Relaxed surfaces of ScZrLa2N4 (P2/m)

Miller indices refer to the conventional cell with roughly a = 6.0 Å, b = 3.5 Å, c = 6.0 Å, beta = 109.4°. A slab's termination, or an adsorbate's site, needn't be the most stable one. Unless it was free, the lattice is the bulk crystal's, which may come from another functional.

A (111) slab (10 La, 20 N, 5 Sc and 5 Zr atoms), relaxed in r2SCAN:
40
Lattice="6.8131 0 0 0.0056 7.0281 0 0 0 25.6983" pbc="T T F"
La 5.112 5.22 7.829
La 1.697 5.265 7.865
N 3.465 3.234 8.015
N 6.762 3.229 8.025
N 3.414 0.071 8.112
N 6.801 0.086 8.074
Sc 1.696 1.646 8.199
Zr 5.131 1.662 8.189
N 5.105 1.546 10.243
N 1.725 1.521 10.289
N 1.727 5.445 10.407
N 5.087 5.429 10.371
Sc 0.012 6.986 10.408
Zr 3.397 6.976 10.405
La 0.009 3.546 10.461
La 3.403 3.526 10.458
N 3.403 6.915 12.642
N 0.016 6.901 12.666
La 1.701 1.859 12.849
La 5.107 1.859 12.849
Zr 1.704 5.373 12.849
Sc 5.11 5.373 12.849
N 3.392 3.846 13.033
N 0.004 3.832 13.056
La 3.392 0.173 15.237
La 6.812 0.192 15.24
Zr 0.01 3.771 15.293
Sc 3.395 3.76 15.29
N 1.68 5.302 15.291
N 5.133 5.318 15.327
N 1.677 2.197 15.409
N 5.11 2.172 15.456
Sc 1.706 2.073 17.5
Zr 5.084 2.056 17.509
N 3.414 3.633 17.624
N 6.801 3.648 17.587
N 3.453 0.489 17.673
N 6.75 0.484 17.683
La 1.71 5.481 17.834
La 5.108 5.526 17.87

A (10-1) slab (6 La, 12 N, 3 Sc and 3 Zr atoms), relaxed in r2SCAN with the first 8 atoms held:
24
Lattice="3.4117 0 0 0 7.0235 0 0 0 28.1175" pbc="T T F"
N 1.706 5.315 12.708
La 0 0.212 12.856
Sc 0 3.724 12.856
N 1.706 2.133 13.005
N 0 3.628 15.19
Zr 1.706 2.074 15.3
La 1.706 5.585 15.3
N 0 0.52 15.41
La 0 3.603 7.8
N 1.706 1.7 8.03
Sc 0 0.039 8.197
N 1.706 5.492 8.155
N 0 6.917 10.292
La 1.706 1.913 10.444
N 0 3.825 10.355
Zr 1.706 5.359 10.392
Sc 0 0.471 17.737
N 1.706 2.009 17.746
La 0 3.893 17.701
N 1.706 5.893 17.93
Zr 1.706 5.809 19.962
N 0 0.334 20.085
N 0 4.259 20.16
La 1.706 2.212 20.285

A (001) slab (12 La, 24 N, 6 Sc and 6 Zr atoms), relaxed in r2SCAN:
48
Lattice="5.8974 0 0 0 6.8234 0 0 0 33.1031" pbc="T T F"
La 4.03 0.249 8.067
La 1.01 4.825 8.096
N 2.113 6.621 9.343
N 5.028 5.303 9.363
N 4.775 1.608 9.616
N 1.877 3.484 9.623
Zr 2.881 1.862 10.68
Sc 5.832 3.26 10.696
Sc 5.891 6.818 10.749
Zr 2.94 5.159 10.772
N 0.976 1.706 11.874
N 3.885 3.405 11.864
N 1.066 5.183 12.002
N 3.915 6.755 11.989
La 1.973 0.042 13.634
La 4.93 5.1 13.643
La 4.898 1.696 13.679
La 1.953 3.414 13.674
N 0.013 0.005 15.319
N 2.929 1.725 15.336
N 0.02 3.405 15.334
N 2.911 5.123 15.292
Zr 0.98 5.131 16.542
Sc 3.928 6.82 16.549
Zr 0.983 1.719 16.561
Sc 3.933 3.409 16.554
N 4.95 1.711 17.811
N 1.949 3.416 17.785
N 4.931 5.137 17.767
N 1.943 6.817 17.769
La 0.01 0.002 19.429
La 2.963 5.108 19.424
La 2.93 1.688 19.46
La 5.887 3.454 19.469
N 0.897 1.771 21.101
N 3.945 3.343 21.114
N 0.987 5.117 21.229
N 3.976 6.817 21.24
Zr 4.92 1.748 22.331
Sc 1.969 3.407 22.354
Zr 4.979 5.274 22.423
Sc 2.028 6.672 22.407
N 0.085 0.073 23.48
N 3.086 5.02 23.487
N 2.832 1.892 23.74
N 5.747 3.209 23.76
La 0.953 1.413 25.007
La 3.83 3.661 25.036

A (30-2) slab (24 La, 48 N, 12 Sc and 12 Zr atoms), relaxed in r2SCAN:
96
Lattice="6.8234 0 0 0 18.4305 0 0 0 26.8156" pbc="T T F"
La 5.066 1.915 7.524
Sc 3.412 11.145 8.105
N 3.556 0.453 8.386
N 6.592 0.484 8.357
La 3.426 7.885 8.397
La 6.821 8.507 8.468
N 1.927 9.859 8.532
N 4.905 9.86 8.527
Zr 1.734 17.533 8.982
Zr 5.118 17.454 9.055
N 1.744 6.362 9.33
N 5.137 6.44 9.306
N 0.04 16.023 9.292
N 3.349 16.062 9.32
La 1.689 14.174 9.536
La 5.135 14.117 9.553
N 5.088 3.258 9.667
Sc 3.384 4.905 9.907
Sc 0.057 5.025 9.85
N 3.418 12.086 9.957
N 0.006 12.221 10.22
N 1.709 3.517 10.386
La 0.03 1.698 10.494
La 3.38 1.658 10.549
Zr 1.652 10.689 10.599
Zr 5.152 10.658 10.609
N 0.005 9.2 10.894
N 1.704 18.081 10.927
N 5.127 18.039 11.02
N 3.424 9.174 11.221
La 5.137 7.35 11.531
La 1.71 7.409 11.54
Sc 3.427 16.497 11.553
Sc 6.807 16.507 11.558
N 3.467 5.368 11.978
N 6.791 5.4 11.994
N 1.712 15.043 12.018
N 5.112 15.012 11.969
La 3.423 13.124 12.389
La 6.811 13.085 12.458
Zr 1.694 3.977 12.552
Zr 5.126 3.974 12.712
N 1.723 11.219 12.786
N 5.106 11.21 12.803
N 6.814 2.506 13.034
N 3.423 2.502 13.056
Sc 3.415 9.783 13.3
La 1.709 0.561 13.415
La 5.121 0.554 13.4
Sc 0.004 9.763 13.516
N 0.011 17.043 13.76
N 3.402 17.04 13.781
N 1.694 8.336 14.013
N 5.135 8.327 14.029
Zr 1.715 15.572 14.103
Zr 5.106 15.569 14.263
La 0.011 6.422 14.426
La 3.399 6.46 14.358
N 1.7 4.534 14.846
N 5.124 4.503 14.798
N 3.379 14.146 14.822
N 0.055 14.178 14.838
Sc 0.015 3.049 15.263
Sc 3.395 3.039 15.257
La 5.121 12.136 15.276
La 1.725 12.196 15.284
N 0.012 10.372 15.595
N 1.715 1.507 15.796
N 5.115 1.465 15.888
N 3.416 10.346 15.921
Zr 1.74 8.888 16.207
Zr 5.063 8.857 16.216
La 3.441 17.848 16.322
La 6.792 17.888 16.266
N 5.121 16.029 16.429
N 3.418 7.325 16.595
N 0.007 7.46 16.858
Sc 6.796 14.641 16.908
Sc 3.469 14.521 16.965
N 1.676 16.288 17.149
La 1.723 5.429 17.263
La 5.101 5.372 17.279
N 3.452 3.522 17.524
N 6.76 3.484 17.495
N 1.726 13.106 17.51
N 5.156 13.184 17.486
Zr 5.146 2.013 17.834
Zr 1.706 2.092 17.76
N 1.493 9.686 18.288
N 5.339 9.687 18.284
La 3.41 11.039 18.347
N 0.145 0.662 18.429
La 0.014 11.661 18.419
N 3.181 0.631 18.458
Sc 0 8.401 18.71
La 1.654 17.63 19.292

A (211) slab (24 La, 48 N, 12 Sc and 12 Zr atoms), relaxed in r2SCAN:
96
Lattice="7.0281 0 0 -3.3232 17.7288 0 0 0 26.9196" pbc="T T F"
La 2.639 15.315 7.706
Sc -0.121 6.065 8.079
N 0.888 14.077 8.065
N 1.366 4.738 8.419
La 3.521 3.467 8.543
La 1.855 12.05 8.475
N 3.793 13.546 8.482
N 5.488 4.768 8.578
Zr -1.836 11.967 9.033
Zr -0.043 3.182 9.11
N -0.144 10.605 9.234
N 1.586 1.679 9.314
N 5.391 1.691 9.371
N 3.828 10.491 9.405
La 3.54 0.087 9.587
La 2.002 8.842 9.641
N -0.158 7.171 9.872
Sc -1.661 8.905 9.943
Sc 0.021 0.07 9.967
N 2.221 16.111 10.068
N -1.793 16.173 10.207
La 0.226 14.55 10.326
N 3.802 7.318 10.395
Zr 5.259 5.613 10.688
La 1.875 5.654 10.671
Zr 3.719 14.462 10.662
N -1.761 12.786 10.931
N -0.123 3.875 11.068
N 3.742 4.019 11.052
N 2.095 12.874 11.118
Sc 5.312 2.302 11.626
La 0.243 11.202 11.588
La 1.926 2.357 11.672
Sc 3.654 11.157 11.651
N 6.88 0.606 11.965
N -1.746 9.479 11.974
N 3.8 0.688 12.129
N 2.144 9.54 12.081
La 0.23 7.894 12.535
Zr 3.716 7.896 12.547
La -1.44 16.746 12.541
Zr 2.011 16.763 12.524
N 5.26 6.206 12.838
N 3.59 15.056 12.769
N 0.525 15.188 13.059
N 2.174 6.33 13.157
Sc 2.064 13.488 13.329
La -1.407 13.488 13.426
La 0.148 4.639 13.494
Sc 3.706 4.639 13.591
N 3.596 11.797 13.763
N 5.245 2.939 13.861
N 0.51 11.922 14.082
N 2.18 3.072 14.151
La 0.182 1.381 14.379
Zr 3.759 1.365 14.395
La -1.489 10.234 14.384
Zr 2.054 10.231 14.373
N 3.626 8.587 14.839
N 1.969 17.439 14.791
N 0.488 8.649 14.946
N -1.11 17.521 14.955
La 3.843 15.77 15.248
La 5.527 6.925 15.331
Sc 2.115 6.97 15.269
Sc 0.458 15.825 15.293
N 3.675 5.253 15.801
N 2.028 14.108 15.868
N -1.135 14.252 15.851
N 0.503 5.342 15.989
Zr 0.511 12.514 16.231
La 3.894 12.474 16.249
Zr 2.051 3.665 16.258
N 1.968 10.81 16.525
La 5.544 3.577 16.593
N 0.535 1.954 16.712
N 3.549 2.017 16.852
Sc 2.044 0.329 16.953
Sc 0.403 9.223 16.976
N -1.1 10.957 17.048
La 5.553 0.311 17.332
La 3.768 9.285 17.279
N 1.942 7.637 17.515
N 0.379 16.436 17.549
N -2.844 16.448 17.606
N -1.114 7.522 17.686
Zr -1.216 14.945 17.81
Zr 0.577 6.16 17.887
N 0.282 13.359 18.342
N 1.977 4.581 18.437
La 3.915 6.077 18.445
La 2.249 14.66 18.377
N 4.404 13.389 18.5
Sc -1.137 12.063 18.84
N 4.882 4.05 18.854
La 3.131 2.813 19.214

A (110) slab (8 La, 16 N, 4 Sc and 4 Zr atoms), relaxed in r2SCAN with the first 10 atoms held:
32
Lattice="6.1445 0 0 1.8882 6.5463 0 0 0 27.287" pbc="T T F"
Sc 6.144 1.778 12.188
Zr 7.089 5.051 12.188
N 5.298 3.824 12.937
N 4.346 0.506 12.965
La 3.072 2.667 13.643
La 4.016 5.94 13.643
N 0.846 1.51 14.35
N 1.798 4.828 14.322
Zr 5.2 0.283 15.099
Sc 6.144 3.556 15.099
La 3.523 2.627 7.585
N 1.888 1.547 8.579
N 2.591 4.42 8.641
Sc 1.908 6.431 9.388
Zr 7.088 3.278 9.462
N 5.1 2.114 9.578
N 6.31 5.3 10.103
La 3.116 0.846 10.579
La 4.077 4.198 10.655
N 2.701 6.327 11.324
N 1.74 3.012 11.373
N 5.305 5.622 15.818
N 4.344 2.286 15.946
La 2.968 4.445 16.642
La 2.057 1.218 16.689
N 6.88 3.272 17.188
N 6.099 0.067 17.366
Sc 6.129 5.319 17.743
Zr 5.149 2.161 17.847
N 4.463 4.145 18.627
N 3.386 0.542 18.702
La 3.752 5.963 19.737
